Relaxed structures from a DFT study of the gas-phase oxidative addition IrH(CO)3 + H2O → IrH2(OH)(CO)3

They can include metastable forms and fragments. Learned potentials proposed many of the starting structures.

A free molecule (3 C, 3 H, 1 Ir and 4 O atoms, singlet), relaxed in ωB97X-D3(BJ):
11
pbc="F F F"
Ir -0.109 -0.188 0.107
C -0.932 1.418 -0.802
O -1.443 2.339 -1.21
C -0.624 -1.533 -1.121
O -0.958 -2.375 -1.812
C 1.826 0.024 -0.432
O 2.935 0.126 -0.623
H -1.515 -0.423 0.845
H 0.351 -1.365 1.096
O 0.378 1.163 1.551
H 0.09 0.815 2.4
